Relaxed structures: amorphous Zr50Ti30Pb20 oxide

A learned potential made each cell by melting and quenching, and DFT then relaxed it at 0 K.

A cell of the glass, with its volume free (O65Pb7Ti11Zr18), relaxed in r2SCAN+rVV10:
101
Lattice="11.1424 0 0 0 11.1424 0 0 0 11.1424" pbc="T T T"
O 3.687 5.453 0.172
Ti 7.222 2.332 0.374
O 1.701 3.837 0.421
Ti 6.539 10.596 0.408
O 10.887 6.124 0.547
O 2.246 0.051 0.606
Ti 1.406 9.427 0.726
Pb 5.842 5.904 0.856
O 0.041 1.626 0.979
Zr 1.815 5.884 1.016
Ti 9.136 6.571 1.204
O 8.306 10.447 1.227
O 5.964 1.029 1.297
Zr 1.977 1.976 1.384
O 8.601 2.232 1.465
O 6.301 3.58 1.576
O 8.723 4.885 1.633
O 2.02 7.934 1.602
O 6.128 9.284 1.618
O 9.627 8.15 2.029
O 0.529 10.087 2.19
Ti 7.961 9.02 2.366
O 7.427 7.112 2.478
O 3.468 1.406 2.749
Zr 5.3 2.276 2.866
Ti 8.14 3.608 2.856
O 1.815 5.623 2.998
O 4.789 6.693 2.978
Pb 4.177 9.076 3.037
Pb 10.383 0.989 3.075
O 1.239 2.349 3.349
O 4.056 3.904 3.47
Pb 0.322 8.192 3.548
O 9.734 3.391 3.648
O 7.127 2.183 3.839
O 8.163 9.773 3.92
O 7.263 4.85 4.01
Ti 6.427 6.411 4.008
Zr 3.273 5.785 4.344
Zr 2.852 2.5 4.554
O 2.983 7.895 4.695
O 4.836 1.617 4.867
O 5.672 9.563 4.876
O 9.997 5.894 5.316
O 7.289 7.38 5.294
O 5.082 6.089 5.455
Zr 10.002 3.904 5.577
Ti 7.306 9.396 5.581
O 0.891 9.279 5.778
Zr 6.685 1.722 5.866
O 8.952 2.175 5.92
O 3.261 4.203 5.959
O 1.725 6.237 6.003
O 9.286 8.63 5.969
O 2.365 1.306 6.076
Pb 3.938 10.64 6.244
Ti 2.078 8.031 6.342
O 7.72 11.083 6.294
O 0.62 3.401 6.395
O 6.19 3.558 6.606
Zr 8.675 6.621 6.576
O 10.962 0.291 6.814
Zr 4.87 5.001 7.083
O 8.87 4.564 7.205
Zr 10.519 9.385 7.23
O 5.452 0.616 7.327
Ti 9.406 1.163 7.451
Zr 1.501 4.903 7.526
O 3.438 8.336 7.574
O 6.832 8.999 7.58
Zr 1.245 1.594 7.672
O 6.84 5.983 7.878
O 7.611 1.84 8.026
O 0.72 8.031 8.008
O 9.28 7.613 8.316
Zr 7.356 3.868 8.401
O 3.308 5.585 8.404
O 9.11 10.643 8.387
Zr 6.901 10.946 8.528
O 10.475 2.066 8.618
O 2.122 3.232 8.645
O 2.378 0.34 8.757
O 0.019 5.342 8.755
O 5.281 3.935 9.056
Zr 7.183 7.746 9.181
Zr 3.413 7.613 9.434
Zr 10.866 7.127 9.704
O 5.341 7.361 9.906
Zr 3.5 3.833 10.04
O 5.19 10.876 10.04
O 7.295 9.494 10.112
Ti 3.389 0.063 10.237
O 1.731 6.833 10.244
O 7.832 3.642 10.309
O 7.503 0.869 10.38
O 2.982 9.313 10.451
O 8.54 6.946 10.677
O 0.038 8.999 10.672
Pb 9.851 11.044 10.779
O 3.561 2.012 10.886
Pb 10.406 3.545 10.855

A cell of the glass, with its volume free (O65Pb7Ti11Zr18), relaxed in r2SCAN+rVV10:
101
Lattice="11.0318 0 0 0 11.0318 0 0 0 11.0318" pbc="T T T"
Ti 7.205 0.519 0.213
Ti 6.131 4.884 0.2
Pb 3.702 1.626 0.309
Zr 5.244 8.514 0.498
O 5.411 3.277 0.757
Pb 0.245 3.423 0.901
Zr 0.509 8.456 0.927
O 1.232 10.457 0.962
O 5.468 6.339 1.061
O 6.005 10.534 1.121
O 9.71 7.443 1.162
O 2.475 3.6 1.264
O 7.191 8.295 1.278
O 1.529 6.764 1.525
O 7.744 1.591 1.741
O 10.754 1.333 1.831
Zr 8.845 5.624 1.766
O 7.05 4.538 2.184
O 4.038 8.373 2.214
O 8.838 10.227 2.307
Zr 6.307 2.678 2.721
O 4.468 1.907 2.812
O 9.847 4.36 2.824
O 3.693 5.676 2.819
Zr 1.331 0.209 2.896
Ti 8.109 8.64 2.927
O 1.123 8.944 2.942
Zr 3.291 3.608 3.085
Zr 5.832 5.964 3.133
O 7.827 6.655 3.124
Zr 2.587 7.334 3.248
Zr 9.114 0.929 3.297
Pb 4.99 10.396 3.314
O 1.777 2.196 3.549
O 5.261 4.11 3.94
O 6.766 8.939 4.027
O 10.887 10.808 4.114
O 9.509 8.178 4.156
O 7.391 1.939 4.296
O 2.769 10.732 4.356
Ti 0.005 8.868 4.643
O 10.296 2.1 4.921
Pb 8.935 4.085 4.987
O 2.697 4.373 4.965
O 1.098 7.382 4.991
O 6.02 6.298 5.122
O 3.552 7.068 5.068
O 8.58 10.981 5.112
O 5.299 0.284 5.451
Zr 1.325 2.844 5.474
O 0.057 4.479 5.698
Zr 4.538 5.086 5.813
Ti 3.501 0.434 5.95
Pb 7.543 7.911 6.048
Ti 7.078 0.699 6.06
O 3.314 2.161 6.109
Zr 10.226 0.514 6.335
O 10.616 9.519 6.317
O 1.254 0.889 6.424
Ti 2.327 7.058 6.472
O 5.499 3.831 6.903
O 8.561 1.693 7.066
O 7.143 10.128 7.067
O 9.25 5.439 7.208
O 2.23 8.614 7.261
Ti 0.017 4.729 7.501
O 3.815 6.162 7.46
O 6.073 1.295 7.623
O 1.236 3.29 7.591
O 1.035 6.211 7.731
O 3.589 10.984 7.816
O 6.813 6.208 7.949
O 4.967 8.641 7.971
O 10.572 1.033 8.425
Zr 1.931 1.484 8.408
Pb 10.879 8.281 8.357
Zr 5.513 2.999 8.648
Zr 5.847 10.548 8.609
Ti 8.27 5.374 8.733
Ti 5.255 6.962 8.681
Ti 9.072 2.307 8.819
O 7.536 3.511 8.95
O 10.055 3.86 8.982
Zr 2.952 9.226 9.088
O 3.617 2.433 9.166
O 9.085 6.998 9.331
O 1.482 10.644 9.313
O 5.221 4.982 9.657
O 6.448 7.756 9.97
O 7.496 10.141 9.953
O 6.037 1.263 10.101
O 3.932 7.472 10.098
O 1.453 8.072 10.182
O 4.46 9.988 10.209
O 1.17 1.953 10.345
O 9.021 1.37 10.431
Zr 10.936 0.395 10.607
Pb 2.472 5.807 10.601
Zr 8.365 8.327 10.644
O 10.13 9.485 10.599
O 7.968 5.291 10.904

A cell of the glass, with its volume free (O63Pb7Ti10Zr18), relaxed in r2SCAN+rVV10:
98
Lattice="11.0945 0 0 0 11.0945 0 0 0 11.0945" pbc="T T T"
O 0.818 8.233 0.079
O 4.886 2.438 0.278
Zr 10.774 2.117 0.414
Pb 8.711 7.361 0.426
O 9.452 9.61 0.385
Zr 5.576 9.698 0.375
O 1.424 3.032 0.464
Ti 2.465 7.833 0.703
Zr 2.961 1.894 0.915
O 2.861 6.086 1.04
O 6.936 11.031 0.996
O 7.646 2.835 1.162
O 5.651 5.989 1.264
Zr 0.343 9.952 1.299
O 4.421 0.365 1.704
O 1.864 0.26 1.792
O 9.923 0.68 1.844
Ti 7.288 4.638 1.839
Pb 0.167 5.08 1.832
Zr 6.03 1.719 2.047
Ti 4.07 5 2.002
O 7.425 8.403 2.125
O 8.908 5.601 2.152
O 1.99 8.814 2.224
O 4.678 8.924 2.231
O 10.662 3.038 2.339
O 3.228 3.417 2.297
Zr 8.425 10.238 2.326
O 5.707 3.742 2.543
Ti 3.247 10.24 2.562
O 10.325 9.423 2.917
O 7.709 0.984 3.133
Zr 5.809 7.404 3.104
Ti 9.389 2.057 3.22
O 4.174 5.939 3.509
O 8.255 3.52 3.588
O 6.891 5.761 3.56
O 5.459 1.456 4.119
O 3.049 10.531 4.272
Zr 8.649 5.32 4.408
O 10.69 5.523 4.368
O 8.047 10.005 4.401
O 10.062 1.375 4.707
Pb 5.057 3.865 4.839
Ti 6.89 0.361 4.884
O 5.73 7.921 5.002
Pb 10.27 9.911 5.152
O 3.104 2.526 5.274
Pb 3.008 8.12 5.506
O 5.6 10.59 5.831
Zr 3.725 0.548 5.915
O 7.986 6.658 6.015
O 0.526 7.841 6.019
O 8.556 4.204 6.13
Zr 0.469 5.828 6.103
O 2.349 5.168 6.257
O 7.492 1.019 6.423
Ti 2.084 3.098 6.66
Ti 6.206 7.315 6.696
Pb 9.545 2.078 6.877
O 0.313 3.761 6.911
O 4.884 6.148 6.874
O 3.355 9.915 6.901
O 1.932 1.24 7.168
O 4.754 1.29 7.533
Ti 8.49 5.487 7.489
O 5.701 8.764 7.716
O 10.247 6.012 7.766
O 2.556 7.559 7.763
Zr 6.279 10.919 7.837
O 3.208 3.487 8.011
O 10.796 10.903 8.229
Zr 3.321 5.606 8.259
O 7.114 6.303 8.449
Pb 0.474 8.336 8.404
O 8.863 4.007 8.643
O 8.002 10.267 8.584
Zr 3.776 9.012 8.785
Ti 1.351 0.64 8.913
Zr 11.013 4.258 9.087
O 2.017 10.017 9.063
O 6.601 2.012 9.168
O 0.369 2.334 9.24
O 1.489 5.453 9.171
Zr 4.587 2.452 9.275
O 4.885 4.549 9.47
O 4.143 7.043 9.583
O 5.172 10.497 9.59
Zr 9.48 10.764 9.741
O 2.904 1.403 9.949
Zr 7.877 3.127 10.203
Zr 5.904 6.212 10.17
O 9.098 1.518 10.284
O 6.527 8.116 10.706
O 0.316 0.21 10.751
O 10.075 4.011 10.906
O 7.428 5.004 10.993
O 3.565 9.066 11.001

A cell of the glass, with its volume free (O65Pb7Ti11Zr18), relaxed in r2SCAN+rVV10:
101
Lattice="11.1215 0 0 0 11.1215 0 0 0 11.1215" pbc="T T T"
O 4.532 2.362 0.028
Zr 3.271 9.233 0.034
O 8.502 0.692 0.362
O 1.925 2.154 0.388
Zr 4.814 4.393 0.535
O 10.169 3.135 0.612
O 6.698 3.43 0.567
O 5.468 8.561 0.565
O 1.947 10.618 0.579
O 2.752 7.226 0.677
Zr 3.514 0.904 1.065
Zr 0.934 3.732 1.124
O 5.86 0.508 1.31
O 2.879 4.647 1.456
O 7.755 9.638 1.553
Ti 6.252 6.936 1.681
Pb 9.921 7.463 1.718
O 7.87 6.224 1.753
O 3.919 10.014 1.95
Pb 8.473 3.809 1.996
Ti 5.763 9.944 2.041
O 10.385 10.358 2.007
Ti 8.813 11.105 2.029
O 11.013 5.431 2.19
O 5.002 5.723 2.283
Zr 2.93 6.369 2.583
Pb 1.291 10.589 2.773
O 3.629 1.779 2.858
O 1.6 8.183 2.889
O 5.851 8.202 3.003
O 1.123 3.244 3.193
O 8.279 1.127 3.307
O 5.779 10.525 3.924
Ti 2.683 2.743 4.005
O 1.748 5.891 4.199
Zr 10.822 5.183 4.26
O 8.899 6.078 4.331
O 3.762 7.207 4.33
O 3.717 4.217 4.423
O 9.743 3.464 4.627
Zr 4.897 8.839 4.781
Zr 7.275 0.415 4.915
Zr 1.498 8.072 4.893
O 8.782 9.871 4.876
O 10.823 7.263 5.144
O 2.955 9.666 5.123
O 0.38 10.05 5.115
Pb 7.192 4.464 5.217
O 2.399 1.659 5.443
O 6.649 2.208 5.422
Zr 8.837 7.719 5.527
O 6.756 8.126 5.451
Ti 3.349 5.572 5.573
O 0.47 4.435 6.096
Ti 9.99 10.528 6.151
O 4.992 5.98 6.342
Zr 1.941 11.055 6.309
O 8.822 0.986 6.376
Zr 10.274 2.757 6.441
O 2.243 6.909 6.489
O 0.124 0.84 6.852
O 4.666 8.595 6.855
O 6.383 11.115 6.854
O 8.495 3.617 7.036
O 8.013 6.551 7.006
Ti 6.275 7.382 7.13
O 3.028 4.484 7.161
O 9.645 9.034 7.156
O 1.135 9.165 7.382
Zr 7.019 1.987 7.507
O 5.895 3.716 7.59
O 3.298 10.673 7.77
Zr 1.079 5.059 7.953
Zr 2.863 8.275 7.955
Ti 4.696 4.889 8.077
O 10.818 6.523 8.203
O 10.872 3.52 8.347
O 6.655 8.661 8.366
Zr 5.28 10.396 8.42
O 5.803 6.321 8.668
O 5.493 1.421 8.838
Pb 8.83 5.089 8.787
O 2.477 6.442 8.919
Zr 10.872 8.516 8.865
Pb 3.2 2.046 9.258
O 8.013 2.111 9.314
O 4.362 8.589 9.429
O 4.142 4.386 9.735
O 1.719 8.642 9.762
O 9.749 9.898 9.82
O 6.79 10.618 9.93
Pb 10.231 1.599 10.045
Ti 6.042 7.688 10.017
O 1.083 4.896 10.408
O 4.101 10.997 10.362
Ti 1.508 6.667 10.533
O 7.809 7.991 10.545
Zr 6.519 1.565 10.74
O 10.915 7.366 10.722
Ti 8.17 9.795 10.704
O 5.788 6.138 11.074

A cell of the glass, with its volume free (O66Pb8Ti11Zr18), relaxed in r2SCAN+rVV10:
103
Lattice="11.2614 0 0 0 11.2614 0 0 0 11.2614" pbc="T T T"
O 10.06 3.025 0.016
Pb 2.029 7.507 0.123
O 4.973 4.337 0.328
O 1.557 10.537 0.46
Zr 2.933 3.937 0.579
O 7.132 5.765 0.583
Zr 9.699 7.612 0.594
O 4.735 8.146 0.616
O 2.204 1.81 0.729
Ti 5.297 6.253 0.754
Zr 11.049 4.661 0.891
Zr 0.108 1.583 1.034
Pb 6.435 2.869 1.114
O 10.331 11.093 1.126
O 3.436 5.969 1.309
O 0.13 8.339 1.617
O 9.697 5.89 1.771
O 4.324 0.265 1.883
O 1.477 4.629 1.862
O 8.237 8.075 1.864
Pb 5.674 9.699 2.039
Ti 0.621 10.016 1.963
O 3.738 3 2.39
O 10.654 3.008 2.357
Ti 3.072 1.297 2.479
O 5.711 6.356 2.612
Zr 7.77 6.19 2.654
O 1.076 0.908 2.79
O 7.892 4.137 2.988
O 2.072 9.883 3.157
Pb 3.561 5.464 3.459
O 2.191 7.227 3.834
O 10.849 10.302 3.768
Pb 8.601 10.566 3.867
Zr 9.465 3.339 3.973
O 8.73 1.557 4.298
O 4.666 8.911 4.375
O 3.042 0.845 4.456
Ti 2.823 8.745 4.483
Ti 1.004 11.136 4.525
O 8.248 6.339 4.654
O 6.107 0.748 5.271
O 11.082 3.913 5.262
Ti 4.411 0.48 5.737
Pb 2.047 2.882 5.732
O 1.666 9.877 5.699
Pb 6.433 4.652 5.797
O 0.35 0.984 5.906
O 8.598 3.549 5.954
O 7.326 8.509 6.007
O 8.666 10.918 6.057
Pb 1.25 6.431 6.171
Zr 7.802 1.539 6.319
O 3.085 7.989 6.257
Ti 8.501 6.961 6.388
Zr 5.279 8.421 6.352
O 5.067 6.466 6.71
O 10.165 6.102 6.78
O 4.206 10.226 6.77
O 3.886 1.739 6.896
O 6.375 2.749 7.118
Zr 10.303 3.999 7.152
O 7.545 5.937 7.484
Zr 8.096 9.765 7.634
Ti 0.002 0.914 7.749
O 3.221 4.311 7.671
O 9.317 8.171 7.683
Zr 2.422 9.386 7.737
O 0.768 2.796 7.79
O 7.156 0.385 8.035
O 9.55 2.11 7.963
O 0.894 8.025 7.991
O 1.587 0.025 8.222
O 6.14 9.034 8.212
O 10.161 10.805 8.214
O 0.592 5.256 8.32
Zr 4.851 2.718 8.482
Zr 4.234 5.949 8.52
O 5.644 4.541 8.833
O 3.583 7.902 8.772
Zr 10.595 6.993 8.864
Ti 1.798 4.012 9.022
O 9.303 4.541 8.979
O 3.026 2.418 9.593
O 3.435 10.228 9.583
Zr 7.4 5.488 9.712
Ti 9.049 2.827 9.813
O 8.188 9.927 9.752
Ti 6.946 0.287 9.875
Zr 5.044 8.89 9.942
O 5.681 1.647 9.956
O 2.897 5.309 10.03
O 5.646 6.772 9.971
O 0.193 0.984 10.138
O 8.813 6.927 10.087
Zr 2.289 0.523 10.188
O 10.651 8.769 10.291
Zr 9.99 10.644 10.261
O 7.527 3.563 10.435
O 8.499 1.073 10.488
O 1.093 3.734 10.722
O 11.256 6.304 10.877
O 5.96 10.399 10.949

A cell of the glass, with its volume free (O65Pb7Ti11Zr18), relaxed in r2SCAN+rVV10:
101
Lattice="10.8868 0 0 0 10.8868 0 0 0 10.8868" pbc="T T T"
O 10.219 10.176 0.092
O 6.276 8.899 0.422
O 5.106 4.433 0.456
O 1.356 7.869 0.532
Pb 10.573 6.187 0.744
O 5.456 0.558 0.876
Pb 7.06 6.693 1.065
Ti 8.928 9.344 1.107
O 3.015 2.641 1.229
O 2.739 5.551 1.154
Zr 0.983 9.881 1.252
O 8.12 0.182 1.441
Zr 9.45 2.009 1.606
O 7.435 2.714 1.614
O 0.23 3.293 1.664
Zr 3.059 7.502 1.748
O 2.639 0.236 1.8
O 0.168 0.786 2.101
Zr 3.988 4.336 2.19
Zr 6.15 10.136 2.267
Ti 1.628 2.016 2.387
O 7.627 8.538 2.408
O 10.248 8.874 2.361
O 4.466 8.935 2.527
O 9.138 4.97 2.599
O 5.785 4.834 3.013
O 0.612 6.116 3.001
O 1.876 8.822 2.984
Zr 7.543 3.841 3.311
Ti 10.865 4.449 3.355
O 3.614 6.347 3.422
O 4.918 0.445 3.571
O 9.283 2.563 3.596
O 1.612 3.45 3.658
Zr 3.237 10.313 3.873
O 1.974 1.121 4.087
O 3.997 3.422 4.096
O 7.131 10.562 4.077
Zr 0.216 7.901 4.153
Pb 9.262 0.204 4.478
Pb 7.142 8.069 4.713
O 6.543 2.745 4.769
O 9.382 7.23 4.785
O 7.351 5.135 4.981
Ti 3.464 6.96 5.13
Ti 2.839 2.473 5.185
O 10.69 4.65 5.247
O 3.568 8.835 5.33
Zr 5.939 0.93 5.392
Zr 5.35 4.48 5.46
O 1.541 6.958 5.503
O 0.288 9.438 5.508
O 5.309 6.708 5.715
O 3.625 0.503 5.755
O 3.319 5.333 6.057
Zr 8.988 5.566 6.053
O 7.908 0.755 6.293
O 4.442 2.798 6.382
O 1.757 3.238 6.44
O 5.973 9.62 6.391
Pb 10.373 2.404 6.463
Zr 1.376 5.368 6.816
O 7.772 6.803 7.169
Zr 4.087 9.92 7.206
O 8.632 3.89 7.252
Ti 0.213 9.555 7.344
O 10.383 6.291 7.387
O 5.47 0.795 7.544
O 5.807 4.955 7.491
O 9.147 9.218 7.453
Ti 5.923 6.784 7.593
O 0.013 0.397 7.746
O 2.119 9.354 7.723
Zr 7.415 10.352 7.78
O 4.36 7.907 8.033
Ti 4.246 2.198 8.189
O 10.789 3.353 8.554
O 1.945 6.163 8.657
Zr 9.125 7.501 8.689
O 6.937 8.472 8.713
O 2.843 1.311 8.826
O 3.874 3.988 8.848
O 0.139 8.332 8.91
Ti 8.98 3.843 9.062
Zr 2.195 8.109 9.365
O 4.536 10.069 9.402
O 7.64 0.382 9.484
O 7.077 3.523 9.547
Ti 5.52 4.554 9.596
O 9.071 5.53 9.626
O 5.882 6.387 9.58
Pb 0.427 1.299 9.681
Ti 5.372 8.474 9.842
O 5.052 2.011 9.868
Pb 2.062 4.298 10.16
O 2.126 10.102 10.432
O 9.151 2.432 10.511
Zr 6.922 1.722 10.711
Zr 3.672 0.627 10.788
O 3.825 7.759 10.751
O 8.865 7.819 10.837
